Relaxed structures: P-3m1 PdTe2(0001) on I4/m Ti5Se4(100)

5 cells of PdTe2(0001) on 2 of Ti5Se4(100), with [1-100] along [001]; the film is strained by −0.8% and −4.8% in the plane and +3.9% along its normal. The learned potential PET-MAD placed the film on the substrate, for up to three pairs of terminations. DFT then relaxed up to 6 Å on each side of the interface, with the rest of the substrate held and the rest of the film rigid, and the same atoms of each slab alone.

The interface (15 Pd, 24 Se, 30 Te and 30 Ti atoms), relaxed in r2SCAN+rVV10:
99
Lattice="-6.9694 0 0 -3.4847 -9.658 0 0 0 44.8" pbc="T T F"
Se -8.715 -5.41 7.249
Se -5.23 -5.41 7.249
Ti -6.974 -3.756 8.172
Ti -3.489 -3.756 8.172
Ti -6.973 -6.551 8.778
Ti -3.488 -6.551 8.778
Se -5.232 -2.212 9.281
Se -1.747 -2.212 9.281
Ti -8.715 -4.844 9.911
Ti -5.23 -4.844 9.911
Se -8.716 -7.519 10.414
Se -5.231 -7.519 10.414
Ti -6.974 -2.939 11.108
Ti -3.489 -2.939 11.108
Ti -6.972 -6.096 11.74
Ti -3.488 -6.096 11.74
Se -6.97 -0.565 12.074
Se -3.486 -0.565 12.074
Se -5.232 -4.27 12.507
Se -1.747 -4.27 12.507
Ti -8.711 -8.425 12.823
Ti -5.227 -8.425 12.823
Ti -5.227 -1.871 13.45
Ti -1.742 -1.871 13.45
Se -6.969 -7.025 14.135
Se -3.485 -7.025 14.135
Ti -3.485 0 14.69
Ti 0 0 14.69
Se -6.969 -2.633 15.245
Se -3.485 -2.633 15.245
Ti -8.712 -7.787 15.93
Ti -5.227 -7.787 15.93
Ti -5.225 -1.262 16.572
Ti -1.742 -1.272 16.582
Se -8.711 -5.377 16.854
Se -5.224 -5.371 16.86
Se -6.97 -9.111 17.299
Se -3.484 -9.114 17.298
Ti -3.474 -3.563 17.667
Ti -6.976 -3.55 17.667
Ti -6.966 -6.719 18.227
Ti -3.487 -6.714 18.266
Se -5.212 -2.176 19.015
Se -1.754 -2.176 19.045
Ti -5.204 -4.86 19.45
Ti -1.763 -4.859 19.436
Se -8.72 -7.484 20.052
Se -5.212 -7.476 20.059
Ti -6.927 -3.064 20.708
Ti -3.537 -2.931 20.869
Ti -6.988 -6.144 21.339
Ti -3.434 -6.277 21.608
Se -1.754 -4.377 21.92
Se -5.214 -4.455 21.955
Te -3.576 -8.605 23.393
Te -3.578 -1.426 23.405
Te -7.037 -7.009 23.91
Te -7.012 -2.985 24.123
Te -3.489 -5.268 24.342
Pd -8.398 -8.962 25.078
Pd -1.52 -1.238 25.289
Pd -4.695 -3.12 25.413
Pd -4.793 -7.17 25.481
Pd -8.141 -5.098 25.555
Te -6.126 -1.153 26.535
Te -6.215 -9.068 26.704
Te -9.428 -7.123 26.847
Te -5.867 -5.135 26.953
Te -2.478 -3.172 26.954
Te -3.569 -8.983 29.284
Te -7.054 -7.051 29.284
Te -3.569 -5.12 29.284
Te -7.054 -3.188 29.284
Te -3.569 -1.256 29.284
Pd -8.248 -8.981 30.722
Pd -4.763 -7.049 30.722
Pd -8.248 -5.118 30.722
Pd -4.763 -3.186 30.722
Pd -1.278 -1.254 30.722
Te -5.955 -8.98 32.159
Te -9.44 -7.048 32.159
Te -5.955 -5.117 32.159
Te -2.471 -3.185 32.159
Te -5.955 -1.254 32.159
Te -3.682 -8.983 34.673
Te -7.167 -7.052 34.673
Te -3.682 -5.12 34.673
Te -7.167 -3.188 34.673
Te -3.682 -1.257 34.673
Pd -8.365 -8.982 36.086
Pd -4.88 -7.051 36.086
Pd -8.365 -5.119 36.086
Pd -4.88 -3.187 36.086
Pd -1.395 -1.256 36.086
Te -6.08 -8.982 37.528
Te -2.596 -7.051 37.528
Te -6.08 -5.119 37.528
Te -2.596 -3.187 37.528
Te -6.08 -1.256 37.528

The strained slab of P-3m1 PdTe2(0001) alone (15 Pd and 30 Te atoms), relaxed in r2SCAN+rVV10:
45
Lattice="-6.9694 0 0 -3.4847 -9.658 0 0 0 26.88" pbc="T T F"
Te -3.484 -9.056 6.632
Te -6.968 -7.124 6.633
Te -3.483 -5.193 6.633
Te -6.969 -3.262 6.632
Te -3.484 -1.328 6.633
Pd -8.169 -9.055 8.076
Pd -4.683 -7.125 8.077
Pd -8.168 -5.194 8.076
Pd -4.684 -3.26 8.076
Pd -1.199 -1.329 8.076
Te -5.882 -9.057 9.489
Te -9.368 -7.124 9.49
Te -5.882 -5.193 9.489
Te -2.397 -3.262 9.489
Te -5.883 -1.328 9.489
Te -3.61 -9.049 12.004
Te -7.094 -7.118 12.004
Te -3.61 -5.186 12.004
Te -7.094 -3.254 12.004
Te -3.61 -1.323 12.004
Pd -8.288 -9.047 13.442
Pd -4.803 -7.116 13.442
Pd -8.288 -5.184 13.442
Pd -4.803 -3.252 13.442
Pd -1.319 -1.321 13.442
Te -5.996 -9.046 14.879
Te -9.481 -7.115 14.879
Te -5.996 -5.183 14.879
Te -2.511 -3.252 14.879
Te -5.996 -1.32 14.879
Te -3.723 -9.05 17.393
Te -7.207 -7.118 17.393
Te -3.723 -5.186 17.393
Te -7.207 -3.255 17.393
Te -3.723 -1.323 17.393
Pd -8.405 -9.049 18.806
Pd -4.921 -7.117 18.806
Pd -8.405 -5.185 18.806
Pd -4.921 -3.254 18.806
Pd -1.436 -1.322 18.806
Te -6.121 -9.049 20.248
Te -2.636 -7.117 20.248
Te -6.121 -5.185 20.248
Te -2.636 -3.254 20.248
Te -6.121 -1.322 20.248
